Relaxed structures from a DFT study of an interstitial O2 molecule in amorphous In-Ga oxide (In:Ga = 1:1)

They can include metastable forms and reference structures, such as a clean host or a free molecule. Learned potentials proposed many of the starting structures, and made any amorphous part.

A periodic cell (Ga36In36O110, net moment 2 μB), relaxed in r2SCAN:
182
Lattice="13.2129 0 0 0 13.2129 0 0 0 13.2129" pbc="T T T"
O 11.851 11.626 0.027
O 2.764 7.858 0.128
O 1.951 10.988 0.14
O 5.78 0.219 0.195
O 12.822 3.407 0.232
Ga 13.161 5.183 0.198
In 8.127 8.407 0.188
O 8.973 12.152 0.278
In 4.676 2.106 0.511
Ga 12.628 0.03 0.592
O 2.77 0.922 0.64
O 6.308 3.646 0.586
O 11.163 1.176 0.833
O 9.997 7.59 0.824
O 6.617 10.983 0.885
Ga 2.861 6.228 0.956
In 13.148 10.218 0.99
In 10.001 5.515 1.203
O 6.632 7.323 1.203
In 3.087 9.567 1.247
O 1.212 5.653 1.504
Ga 2.366 12.493 1.523
O 6.198 10.128 1.629
Ga 6.81 0.281 1.721
O 8.303 1.46 1.684
O 3.497 3.494 1.658
O 4.474 5.983 1.891
O 8.849 9.69 1.867
O 0.494 12.193 1.896
Ga 9.121 11.492 1.963
O 0.174 1.413 2.073
In 11.858 2.826 2.07
O 3.757 11.435 2.154
O 8.288 5.152 2.315
In 2.025 2.291 2.411
In 7.384 3.289 2.393
Ga 10.217 8.586 2.415
O 1.283 9.291 2.373
O 11.439 4.835 2.519
O 5.62 1.454 2.558
Ga 5.474 7.443 2.648
O 11.727 9.587 2.573
O 4.24 8.748 2.781
O 7.638 12.344 2.918
O 10.413 12.278 3.024
Ga 4.174 4.369 3.185
O 2.47 0.371 3.335
Ga 1.078 5.315 3.326
O 0.623 3.555 3.555
O 9.895 7.249 3.59
In 9.284 0.762 3.668
O 5.938 4.208 3.679
In 0.302 0.209 3.764
O 10.885 2.107 3.788
In 4.616 10.571 3.801
O 2.844 5.484 3.901
In 8.103 6.203 4.109
O 0.031 6.566 4.102
In 4.403 0.915 4.197
In 0.597 8.613 4.168
O 8.325 2.671 4.266
O 3.435 2.805 4.261
O 6.275 7.158 4.276
In 11.278 10.771 4.301
O 6.458 9.841 4.41
In 11.315 5.963 4.491
O 9.343 10.423 4.884
In 7.453 11.566 5.042
O 12.764 12.01 4.997
O 5.217 12.405 5.069
Ga 10.181 3.179 5.167
O 9.511 4.99 5.151
O 11.99 8.92 5.218
O 2.279 7.657 5.264
In 6.752 3.421 5.448
O 8.553 0.01 5.517
O 0.238 1.401 5.523
Ga 0.316 3.228 5.477
O 11.903 4.16 5.588
Ga 6.478 8.512 5.718
O 3.955 10.221 5.701
Ga 2.736 5.931 5.799
O 1.175 10.034 5.795
O 5.166 2.089 6.029
O 8.293 7.838 5.987
Ga 3.554 3.205 6.114
O 1.818 4.181 6.066
O 4.381 4.941 6.285
Ga 2.668 9.106 6.276
O 7.197 5.284 6.369
Ga 9.048 9.489 6.407
Ga 0.782 11.692 6.399
O 10.362 1.899 6.576
Ga 4.222 11.822 6.706
O 2.427 12.583 6.68
O 11.154 6.684 6.786
O 7.409 10.249 6.853
O 7.553 2.271 7.007
Ga 11.877 8.405 6.976
O 5.419 7.751 7.102
Ga 8.924 0.733 7.223
In 9.04 6.257 7.186
In 12.212 1.097 7.316
Ga 5.682 5.9 7.258
O 10.505 9.608 7.535
Ga 5.982 1.254 7.631
O 2.402 6.125 7.635
O 13.136 3.054 7.663
O 4.533 0.151 7.841
O 2.983 2.509 7.782
In 11.772 4.675 7.76
O 13.016 12.389 7.76
O 9.755 4.501 8.001
O 2.84 8.736 8.031
Ga 2.77 0.661 8.078
O 4.845 10.791 8.122
O 10.261 12.835 8.139
O 7.278 13.101 8.088
O 13.181 8.55 8.222
In 1.701 4.164 8.369
Ga 1.462 7.449 8.457
In 8.05 3.488 8.611
Ga 4.587 9.029 8.629
Ga 10.355 11.089 8.73
O 0.136 5.615 8.793
In 6.818 11.092 8.804
O 6.215 5.092 8.897
O 8.311 6.987 9.044
O 8.986 1.67 9.102
O 6.154 2.224 9.31
O 8.77 10.532 9.483
O 1.862 0.372 9.598
O 12.189 1.085 9.591
O 6.235 9.092 9.609
Ga 10.415 0.882 9.922
O 3.15 4.745 9.937
In 0.076 12.476 9.893
In 4.953 3.718 10.118
O 11.588 10.975 10.123
In 7.477 0.649 10.277
Ga 7.456 5.895 10.344
O 1.328 7.52 10.308
O 1.075 10.726 10.349
In 8.384 8.661 10.365
O 3.774 9.095 10.443
In 12.956 9.145 10.429
O 8.526 4.277 10.501
O 11.772 4.372 10.582
Ga 12.874 5.953 10.565
O 11.721 7.4 10.633
O 6.435 12.166 10.689
O 1.377 2.831 10.95
O 9.512 12.963 11.055
Ga 10.165 4.025 11.34
In 3.092 7.211 11.337
O 10.54 2.176 11.442
Ga 5.524 9.088 11.43
In 2.807 10.782 11.392
O 3.684 12.673 11.444
In 12.65 2.425 11.518
O 6.276 4.727 11.482
In 2.362 1.034 11.614
Ga 2.446 4.175 11.593
O 8.076 6.921 11.749
O 5.17 7.273 11.714
O 3.914 2.679 11.785
O 0.945 5.425 11.856
O 9.895 9.132 11.899
O 7.706 1.809 11.999
O 7.224 9.562 11.996
In 10.244 11.187 11.979
O 0.264 0.491 12.132
Ga 5.314 12.155 12.139
Ga 7.549 3.59 12.318
Ga 11.214 7.816 12.447
O 4.655 10.417 12.521
O 3.477 5.357 12.633
O 12.702 8.911 12.62
In 9.407 0.979 12.998
O 9.255 4.115 12.989
O 11.598 6.005 12.986
In 5.674 5.849 13.193

A periodic cell (Ga36In36O110, net moment 2 μB), relaxed in HSE06:
182
Lattice="13.2129 0 0 0 13.2129 0 0 0 13.2129" pbc="T T T"
O 11.847 11.634 0.03
O 5.784 0.235 0.189
Ga 13.177 5.178 0.2
O 2.755 7.851 0.188
In 8.127 8.396 0.166
O 1.965 10.953 0.18
O 12.801 3.416 0.258
O 8.987 12.14 0.283
In 4.669 2.106 0.505
Ga 12.626 0.034 0.596
O 6.306 3.622 0.588
O 2.777 0.91 0.653
O 11.162 1.182 0.832
O 9.97 7.578 0.822
Ga 2.873 6.187 0.946
O 6.594 10.977 0.904
In 13.115 10.232 1.012
In 10.018 5.504 1.182
O 6.636 7.306 1.17
In 3.007 9.53 1.352
O 1.231 5.63 1.505
Ga 2.372 12.483 1.529
O 6.161 10.123 1.604
Ga 6.804 0.285 1.723
O 8.298 1.452 1.691
O 3.49 3.483 1.66
O 4.489 5.962 1.862
O 8.815 9.681 1.857
O 0.499 12.203 1.886
Ga 9.104 11.481 1.969
O 0.17 1.413 2.097
In 11.856 2.816 2.081
O 3.716 11.394 2.204
O 8.31 5.116 2.288
In 2.025 2.278 2.403
In 7.378 3.278 2.389
Ga 10.181 8.583 2.409
O 1.214 9.297 2.43
O 11.411 4.812 2.527
O 11.665 9.613 2.546
O 5.606 1.444 2.555
Ga 5.48 7.419 2.608
O 4.264 8.731 2.804
O 7.615 12.331 2.913
O 10.384 12.279 3.031
Ga 4.179 4.345 3.183
O 2.476 0.38 3.34
Ga 1.103 5.31 3.329
O 0.644 3.554 3.549
O 9.903 7.239 3.585
In 9.277 0.763 3.663
O 5.941 4.188 3.678
In 0.329 0.204 3.768
O 10.864 2.106 3.78
In 4.628 10.559 3.825
O 2.868 5.481 3.896
In 8.143 6.159 4.061
O 0.042 6.55 4.102
In 4.412 0.918 4.194
O 6.336 7.126 4.206
In 0.6 8.591 4.229
O 8.319 2.675 4.26
O 3.449 2.796 4.261
In 11.277 10.771 4.284
In 11.324 5.947 4.462
O 6.44 9.835 4.488
O 9.351 10.408 4.854
O 12.82 11.957 4.943
O 9.521 4.987 5.144
In 7.472 11.565 5.054
O 5.213 12.411 5.059
Ga 10.181 3.171 5.162
O 11.985 8.921 5.212
O 2.307 7.66 5.259
In 6.764 3.419 5.447
O 8.555 0.021 5.503
O 0.208 1.401 5.509
Ga 0.319 3.224 5.459
O 11.906 4.159 5.566
Ga 6.485 8.406 5.656
O 3.869 10.277 5.679
Ga 2.74 5.928 5.797
O 1.131 9.974 5.903
O 5.181 2.105 6.03
O 1.819 4.179 6.038
O 8.295 7.864 6.008
Ga 3.559 3.205 6.107
O 4.369 4.945 6.309
Ga 2.676 9.096 6.296
O 7.206 5.27 6.376
Ga 9.052 9.518 6.403
Ga 0.782 11.677 6.394
O 10.365 1.897 6.578
Ga 4.216 11.844 6.693
O 2.413 12.58 6.688
O 11.158 6.693 6.772
O 7.513 10.395 6.887
O 7.562 2.282 7.008
Ga 11.88 8.415 6.977
O 5.44 7.727 7.054
Ga 8.924 0.723 7.219
In 9.045 6.272 7.177
In 12.216 1.124 7.319
Ga 5.693 5.89 7.264
O 10.515 9.618 7.524
Ga 5.982 1.269 7.635
O 13.126 3.074 7.639
O 2.33 6.118 7.613
O 2.94 2.494 7.736
In 11.783 4.708 7.71
O 13.003 12.409 7.725
O 4.524 0.171 7.821
O 9.777 4.529 7.994
O 2.878 8.693 8.036
Ga 2.76 0.662 8.072
O 4.877 10.806 8.081
O 7.28 13.136 8.095
O 13.168 8.524 8.247
O 10.239 12.821 8.154
In 1.689 4.163 8.333
Ga 1.459 7.449 8.479
In 8.092 3.484 8.588
Ga 4.574 9.088 8.665
Ga 10.346 11.076 8.739
O 0.114 5.585 8.824
In 6.842 11.117 8.798
O 6.219 5.107 8.91
O 8.33 6.997 9.034
O 9.007 1.675 9.106
O 6.16 2.24 9.307
O 8.774 10.518 9.507
O 1.854 0.379 9.594
O 12.192 1.063 9.581
O 6.22 9.118 9.606
In 0.084 12.463 9.842
Ga 10.423 0.85 9.916
O 3.146 4.662 9.883
In 4.97 3.719 10.128
O 11.597 10.969 10.114
In 7.492 0.682 10.265
Ga 7.477 5.886 10.313
O 1.349 7.536 10.322
In 8.382 8.658 10.366
In 12.967 9.148 10.445
O 1.073 10.741 10.388
O 8.523 4.268 10.473
O 3.756 9.152 10.462
Ga 12.847 5.927 10.583
O 11.768 4.358 10.662
O 11.747 7.404 10.665
O 6.435 12.217 10.658
O 1.361 2.823 11.016
O 9.524 12.949 11.063
Ga 10.141 3.977 11.325
O 10.548 2.147 11.441
In 3.076 7.299 11.389
Ga 5.531 9.132 11.43
In 2.802 10.813 11.441
O 6.288 4.728 11.49
O 3.662 12.703 11.451
In 2.343 1.047 11.619
In 12.64 2.421 11.565
Ga 2.447 4.187 11.558
O 8.046 6.928 11.718
O 5.136 7.329 11.734
O 3.919 2.686 11.789
O 0.943 5.423 11.853
O 9.905 9.13 11.904
O 7.739 1.813 11.995
O 7.241 9.557 11.988
In 10.255 11.18 11.982
Ga 5.314 12.206 12.101
O 0.266 0.51 12.162
Ga 7.542 3.584 12.338
Ga 11.23 7.832 12.466
O 4.691 10.48 12.482
O 3.475 5.383 12.588
O 12.704 8.94 12.634
In 9.414 0.951 12.999
O 9.248 4.134 12.965
O 11.637 6.05 13.045
In 5.67 5.875 13.15

A periodic cell (Ga36In36O110, charge -1, net moment 1 μB), relaxed in r2SCAN:
182
Lattice="13.2129 0 0 0 13.2129 0 0 0 13.2129" pbc="T T T"
O 5.822 0.426 0.03
O 11.854 11.611 0.01
O 2.747 7.867 0.124
O 1.917 10.992 0.136
O 12.823 3.412 0.237
Ga 13.154 5.189 0.191
In 8.064 8.498 0.231
O 8.98 12.127 0.308
In 4.67 2.126 0.49
Ga 12.61 0.015 0.591
O 2.74 0.934 0.646
O 6.301 3.672 0.575
O 11.157 1.176 0.826
O 9.939 7.596 0.827
Ga 2.853 6.237 0.946
In 13.152 10.202 0.986
O 6.37 11.502 0.95
In 9.983 5.526 1.217
O 6.658 7.28 1.198
In 3.127 9.596 1.218
O 1.209 5.652 1.498
Ga 2.328 12.497 1.516
Ga 6.76 0.147 1.668
O 8.261 1.399 1.658
O 3.494 3.493 1.654
O 6.175 10.431 1.682
O 4.466 5.983 1.878
O 8.814 9.692 1.911
O 0.464 12.188 1.905
Ga 9.104 11.492 2.009
O 0.158 1.412 2.074
In 11.844 2.823 2.068
O 3.698 11.459 2.167
O 8.29 5.061 2.314
In 2.015 2.284 2.396
In 7.356 3.203 2.376
Ga 10.185 8.573 2.428
O 1.297 9.273 2.358
O 5.611 1.38 2.53
O 11.431 4.83 2.526
Ga 5.481 7.444 2.605
O 11.716 9.548 2.556
O 4.285 8.767 2.751
O 10.46 12.269 3.014
O 7.724 12.398 3.037
Ga 4.173 4.36 3.179
O 2.444 0.387 3.344
Ga 1.075 5.305 3.319
O 0.624 3.546 3.555
O 9.865 7.208 3.58
In 9.271 0.733 3.67
O 5.936 4.171 3.667
In 4.788 10.6 3.689
In 0.281 0.209 3.765
O 10.877 2.087 3.789
O 2.842 5.469 3.895
In 8.093 6.109 4.086
O 0.04 6.553 4.114
In 4.397 0.9 4.173
O 6.284 7.108 4.228
In 0.613 8.604 4.156
O 8.319 2.645 4.266
O 3.442 2.798 4.258
In 11.301 10.755 4.281
In 11.315 5.962 4.497
O 6.509 9.816 4.532
O 9.374 10.38 4.853
O 12.785 11.986 4.997
O 5.281 12.426 5.048
In 7.508 11.58 5.1
Ga 10.184 3.156 5.171
O 9.519 4.963 5.159
O 2.319 7.658 5.225
O 11.992 8.887 5.197
In 6.754 3.395 5.445
O 0.222 1.395 5.525
Ga 0.317 3.219 5.476
O 3.899 10.301 5.547
O 8.632 0.013 5.572
O 11.909 4.155 5.585
Ga 6.474 8.386 5.662
Ga 2.733 5.93 5.787
O 1.143 9.987 5.844
O 5.165 2.083 6.038
O 8.285 7.855 6.021
Ga 3.551 3.188 6.112
O 1.819 4.172 6.064
Ga 2.716 9.13 6.204
O 4.369 4.93 6.287
O 7.192 5.29 6.323
Ga 9.066 9.504 6.409
Ga 0.796 11.673 6.401
O 10.377 1.924 6.617
Ga 4.243 11.819 6.635
O 2.434 12.577 6.665
O 11.148 6.683 6.777
O 7.576 10.426 6.943
O 7.551 2.278 7.023
Ga 11.887 8.403 6.966
O 5.424 7.72 7.075
Ga 5.682 5.872 7.248
In 9.035 6.26 7.188
Ga 8.938 0.739 7.267
In 12.218 1.089 7.332
O 10.526 9.606 7.542
Ga 5.979 1.252 7.644
O 2.374 6.137 7.615
O 13.139 3.045 7.665
O 4.539 0.13 7.823
O 2.971 2.491 7.778
In 11.762 4.657 7.753
O 13.039 12.39 7.764
O 9.745 4.508 8.007
O 2.871 8.751 7.967
O 4.902 10.761 8.014
Ga 2.779 0.637 8.072
O 7.277 13.127 8.141
O 13.174 8.546 8.229
O 10.274 12.833 8.178
In 1.692 4.167 8.36
Ga 1.487 7.497 8.432
In 8.053 3.478 8.636
Ga 4.598 9.043 8.613
Ga 10.351 11.075 8.745
O 0.117 5.598 8.786
In 6.835 11.105 8.837
O 6.224 5.077 8.879
O 8.31 6.995 9.044
O 8.987 1.667 9.123
O 6.138 2.222 9.322
O 1.896 0.332 9.61
O 12.192 1.075 9.604
O 6.232 9.094 9.6
O 8.795 10.543 9.567
Ga 10.413 0.873 9.945
O 3.139 4.747 9.917
In 0.079 12.467 9.904
In 4.943 3.723 10.111
O 11.596 10.969 10.132
In 7.44 0.638 10.312
Ga 7.463 5.906 10.345
O 1.331 7.524 10.283
O 1.08 10.71 10.34
In 8.37 8.662 10.392
O 3.769 9.103 10.405
In 12.944 9.14 10.437
O 8.538 4.301 10.502
Ga 12.863 5.952 10.549
O 11.771 4.371 10.6
O 11.707 7.395 10.643
O 6.408 12.141 10.723
O 1.373 2.817 10.945
O 9.502 12.966 11.082
In 3.078 7.227 11.335
Ga 10.167 4.012 11.35
Ga 5.504 9.088 11.429
In 2.806 10.797 11.392
O 10.555 2.171 11.453
In 12.656 2.414 11.53
O 6.274 4.73 11.462
O 3.714 12.652 11.527
In 2.381 1.018 11.618
Ga 2.436 4.173 11.579
O 5.15 7.273 11.706
O 3.889 2.705 11.77
O 0.934 5.43 11.845
O 8.033 6.945 11.756
O 9.878 9.132 11.926
O 7.775 1.857 11.954
O 7.192 9.595 11.989
In 10.225 11.182 11.983
O 0.268 0.479 12.135
Ga 7.551 3.61 12.322
Ga 5.362 12.099 12.264
Ga 11.187 7.819 12.462
O 3.463 5.363 12.62
O 12.692 8.896 12.62
O 4.589 10.349 12.55
In 9.389 0.963 13.015
O 9.258 4.132 12.99
O 11.59 6.024 13.019
In 5.673 5.848 13.176

A periodic cell (Ga36In36O110, charge -1, net moment 1 μB), relaxed in HSE06:
182
Lattice="13.2129 0 0 0 13.2129 0 0 0 13.2129" pbc="T T T"
O 5.815 0.428 0.03
O 11.852 11.618 0.016
Ga 13.168 5.186 0.193
O 2.742 7.864 0.179
In 8.067 8.492 0.219
O 1.926 10.958 0.169
O 12.806 3.421 0.262
O 8.999 12.118 0.312
In 4.662 2.124 0.481
Ga 12.608 0.021 0.593
O 6.296 3.656 0.575
O 2.745 0.923 0.653
O 11.154 1.182 0.821
O 9.915 7.584 0.825
Ga 2.869 6.203 0.938
In 13.12 10.215 1.006
O 6.357 11.506 0.995
In 9.993 5.515 1.196
O 6.655 7.279 1.167
In 3.045 9.564 1.321
O 1.23 5.631 1.499
Ga 2.331 12.491 1.518
Ga 6.753 0.148 1.67
O 8.249 1.394 1.653
O 3.49 3.48 1.657
O 6.146 10.47 1.73
O 4.482 5.967 1.854
O 8.792 9.686 1.904
O 0.468 12.2 1.892
Ga 9.098 11.484 2.012
O 0.151 1.414 2.095
In 11.837 2.812 2.075
O 3.639 11.416 2.226
O 8.304 5.038 2.291
In 2.012 2.275 2.383
In 7.352 3.196 2.369
Ga 10.156 8.567 2.424
O 1.229 9.274 2.405
O 5.598 1.368 2.524
O 11.399 4.806 2.529
O 11.664 9.569 2.538
Ga 5.49 7.429 2.578
O 4.301 8.752 2.772
O 10.443 12.268 3.022
O 7.727 12.402 3.041
Ga 4.18 4.339 3.178
O 2.448 0.403 3.345
Ga 1.102 5.304 3.321
O 0.647 3.55 3.548
O 9.873 7.199 3.58
In 9.261 0.73 3.665
O 5.941 4.153 3.666
In 4.791 10.589 3.712
In 0.307 0.205 3.766
O 10.854 2.084 3.778
O 2.866 5.468 3.892
In 8.125 6.075 4.052
O 0.045 6.54 4.107
In 4.401 0.905 4.167
O 6.345 7.1 4.175
In 0.617 8.585 4.211
O 8.31 2.643 4.255
O 3.459 2.793 4.261
In 11.302 10.756 4.268
In 11.321 5.938 4.463
O 6.49 9.824 4.597
O 9.383 10.373 4.841
O 12.839 11.939 4.944
O 5.266 12.434 5.036
O 9.529 4.954 5.148
In 7.527 11.579 5.096
Ga 10.185 3.144 5.164
O 2.337 7.657 5.225
O 11.999 8.9 5.202
In 6.768 3.39 5.443
O 0.197 1.395 5.508
Ga 0.323 3.216 5.457
O 3.858 10.329 5.54
O 8.629 0.023 5.562
O 11.913 4.151 5.561
Ga 6.488 8.331 5.633
Ga 2.738 5.926 5.789
O 1.136 9.947 5.914
O 5.181 2.101 6.042
O 1.822 4.172 6.04
O 8.294 7.871 6.044
Ga 3.56 3.19 6.108
Ga 2.735 9.12 6.216
O 4.358 4.936 6.314
O 7.202 5.276 6.324
Ga 9.071 9.519 6.408
Ga 0.8 11.659 6.389
O 10.381 1.917 6.615
Ga 4.241 11.834 6.625
O 2.427 12.568 6.674
O 11.154 6.685 6.763
O 7.562 2.285 7.024
O 5.443 7.695 7.04
Ga 11.889 8.406 6.968
O 7.654 10.521 6.959
In 9.042 6.271 7.182
Ga 8.939 0.726 7.263
In 12.225 1.113 7.33
Ga 5.698 5.864 7.251
O 10.533 9.607 7.535
Ga 5.981 1.264 7.646
O 13.13 3.06 7.638
O 2.303 6.133 7.596
O 2.932 2.477 7.735
In 11.773 4.685 7.699
O 13.026 12.404 7.723
O 4.533 0.147 7.803
O 9.767 4.529 7.999
O 2.905 8.716 7.969
O 4.926 10.776 7.989
Ga 2.773 0.637 8.065
O 7.277 13.151 8.143
O 13.165 8.524 8.248
O 10.252 12.815 8.191
In 1.681 4.166 8.326
Ga 1.491 7.506 8.451
In 8.092 3.473 8.613
Ga 4.582 9.099 8.653
O 0.092 5.559 8.816
In 6.851 11.123 8.83
Ga 10.339 11.06 8.751
O 6.236 5.085 8.886
O 8.329 7.002 9.037
O 9.004 1.666 9.125
O 6.143 2.232 9.318
O 1.879 0.345 9.598
O 12.193 1.05 9.589
O 6.216 9.122 9.607
O 8.789 10.519 9.569
In 0.085 12.453 9.845
Ga 10.42 0.84 9.937
O 3.137 4.67 9.868
In 4.96 3.721 10.119
O 11.601 10.959 10.12
In 7.455 0.664 10.298
Ga 7.482 5.894 10.317
O 1.354 7.541 10.294
In 8.367 8.657 10.396
O 3.75 9.154 10.426
O 1.074 10.724 10.373
O 8.535 4.289 10.475
In 12.953 9.141 10.451
Ga 12.837 5.923 10.567
O 11.765 4.357 10.683
O 11.733 7.396 10.672
O 6.409 12.184 10.693
O 1.357 2.813 11.006
O 9.511 12.947 11.086
Ga 10.14 3.963 11.336
O 10.56 2.14 11.449
In 3.064 7.305 11.384
Ga 5.511 9.132 11.439
In 2.795 10.821 11.436
Ga 2.439 4.185 11.547
O 6.283 4.731 11.468
O 3.682 12.682 11.512
In 2.356 1.032 11.618
In 12.645 2.412 11.574
O 8.002 6.952 11.727
O 5.12 7.327 11.728
O 3.892 2.713 11.772
O 0.933 5.429 11.843
O 9.888 9.131 11.927
O 7.797 1.858 11.95
O 7.211 9.591 11.988
In 10.239 11.176 11.99
O 0.266 0.5 12.162
Ga 5.347 12.152 12.213
Ga 7.54 3.601 12.339
Ga 11.203 7.831 12.478
O 4.623 10.42 12.513
O 3.462 5.389 12.579
O 12.691 8.925 12.63
In 9.39 0.937 13.016
O 9.246 4.146 12.968
In 5.673 5.874 13.139
O 11.625 6.066 13.079

A periodic cell (Ga36In36O110, charge -2), relaxed in r2SCAN:
182
Lattice="13.2129 0 0 0 13.2129 0 0 0 13.2129" pbc="T T T"
In 6.119 5.976 0.096
O 1.991 10.93 0.102
O 12.664 7.182 0.189
O 2.787 7.846 0.155
O 9.009 12.226 0.229
O 5.804 0.105 0.29
In 8.271 8.52 0.258
Ga 12.963 5.283 0.392
In 4.707 2.025 0.528
O 11.697 11.663 0.529
O 2.736 0.909 0.607
O 11.317 1.423 0.593
O 0.254 3.364 0.569
O 10.085 7.486 0.565
O 6.329 3.434 0.671
In 9.838 5.399 0.735
Ga 12.665 13.195 0.797
Ga 2.951 6.16 0.894
In 0.069 10.173 1.052
In 3.235 9.579 1.18
O 12.563 7.988 1.395
O 1.33 5.637 1.519
O 3.514 3.45 1.645
O 6.985 7.417 1.579
Ga 2.467 12.493 1.557
O 4.646 6.009 1.731
O 9.364 9.722 1.688
Ga 6.832 0.137 1.812
O 11.626 4.965 1.757
O 8.35 1.324 1.871
Ga 9.226 11.542 1.906
In 1.783 2.402 2.006
O 0.661 12.151 1.963
O 8.337 5.033 2.107
Ga 10.775 8.489 2.113
O 3.901 11.469 2.095
O 13.21 1.287 2.227
In 11.929 2.96 2.171
In 7.385 3.199 2.47
O 1.535 9.464 2.489
O 5.688 1.38 2.626
Ga 5.514 7.412 2.726
O 4.401 8.792 2.704
O 7.495 11.92 2.735
O 12.001 9.722 2.88
O 10.326 12.406 3.14
Ga 4.138 4.249 3.206
O 2.533 0.444 3.253
Ga 1.113 5.36 3.314
O 10.076 7.366 3.372
O 0.546 3.6 3.506
In 8.242 6.434 3.611
O 10.71 2.548 3.732
O 5.908 4.193 3.678
O 2.914 5.505 3.85
In 4.599 10.566 3.803
In 0.535 0.146 3.867
In 9.403 0.961 3.882
O 0.018 6.571 4.083
In 0.533 8.641 4.077
In 4.392 0.951 4.201
O 3.396 2.813 4.278
O 6.356 7.016 4.337
O 8.276 2.88 4.411
In 11.198 10.848 4.379
O 6.397 9.728 4.461
In 11.287 6.445 4.829
In 7.438 11.486 4.917
O 9.329 10.403 4.978
O 12.761 12.01 5.034
O 5.17 12.378 5.039
O 9.361 5.382 5.066
O 2.291 7.641 5.219
Ga 10.015 3.505 5.311
O 11.896 8.622 5.324
O 8.328 0.035 5.4
O 0.134 1.459 5.458
Ga 0.173 3.308 5.457
In 6.641 3.552 5.543
O 11.8 4.386 5.532
Ga 6.47 8.385 5.726
O 3.782 10.25 5.651
Ga 2.742 5.939 5.769
O 1.032 9.918 5.85
O 5.119 2.118 6.048
O 1.744 4.253 5.982
Ga 3.49 3.209 6.09
O 8.258 7.901 6.167
O 10.296 1.78 6.272
O 4.382 4.926 6.289
Ga 2.588 9.055 6.299
Ga 0.762 11.599 6.427
Ga 8.998 9.561 6.553
O 2.382 12.573 6.625
Ga 4.184 11.812 6.657
O 7.377 10.38 6.859
O 7.524 2.166 6.954
O 7.046 5.038 7.016
Ga 8.864 0.708 7.107
O 11.014 6.715 7.067
O 5.367 7.747 7.119
Ga 11.841 8.412 7.145
In 12.086 0.994 7.179
In 8.883 6.211 7.226
O 9.636 4.228 7.395
O 13.035 3.1 7.499
Ga 5.446 5.905 7.527
O 2.478 6.101 7.637
O 10.499 9.638 7.629
Ga 5.938 1.304 7.663
O 2.823 2.467 7.662
O 13.012 12.335 7.742
O 10.237 12.75 7.744
O 4.507 0.146 7.803
In 11.677 4.696 7.785
Ga 2.735 0.649 8.023
O 2.819 8.692 8.05
O 4.773 10.774 8.087
O 7.247 13.135 8.168
In 1.589 4.16 8.25
O 0.025 8.546 8.263
In 8.038 3.428 8.535
Ga 1.45 7.318 8.553
Ga 4.569 9.009 8.612
Ga 10.352 11.217 8.72
O 0.17 5.698 8.823
In 6.729 11.128 8.762
O 9.081 1.645 9.057
O 6.098 2.45 9.191
O 5.672 5.558 9.321
O 8.307 6.949 9.264
O 12.208 1.047 9.364
O 8.731 10.666 9.416
O 1.909 0.386 9.592
O 6.246 9.113 9.596
O 11.22 4.633 9.802
In 0.101 12.526 9.843
O 2.885 4.515 9.898
Ga 10.553 1.13 10.002
O 11.609 11.092 10.079
O 1.178 10.797 10.215
In 7.692 0.456 10.251
In 4.794 3.733 10.255
In 8.382 8.798 10.281
In 13.084 9.202 10.344
O 8.4 4.288 10.389
O 1.442 7.611 10.379
Ga 12.455 5.829 10.527
Ga 7.277 5.876 10.484
O 3.852 9.101 10.469
O 11.743 7.527 10.612
O 6.469 12.096 10.718
O 9.741 13.056 11.061
O 1.24 2.686 11.179
Ga 10.109 4.147 11.221
O 10.764 2.386 11.355
In 3.166 7.22 11.388
In 2.834 10.759 11.38
Ga 2.014 4.287 11.527
Ga 5.545 9.07 11.461
O 3.744 12.602 11.469
In 2.443 0.999 11.588
O 6.178 4.599 11.623
O 4.057 2.425 11.764
O 0.48 5.292 11.808
O 9.823 9.222 11.807
O 7.673 1.622 11.94
O 5.211 7.285 11.902
O 7.253 9.441 11.998
In 12.675 2.275 12.144
In 10.536 11.22 12.053
O 0.256 0.3 12.248
O 7.893 6.55 12.183
Ga 5.374 12.108 12.191
Ga 7.401 3.383 12.31
O 11.155 5.278 12.28
Ga 11.273 8.046 12.333
O 12.417 9.576 12.342
O 3.225 5.313 12.466
O 4.744 10.37 12.625
O 9.104 3.671 12.938
In 9.402 1.083 13.066
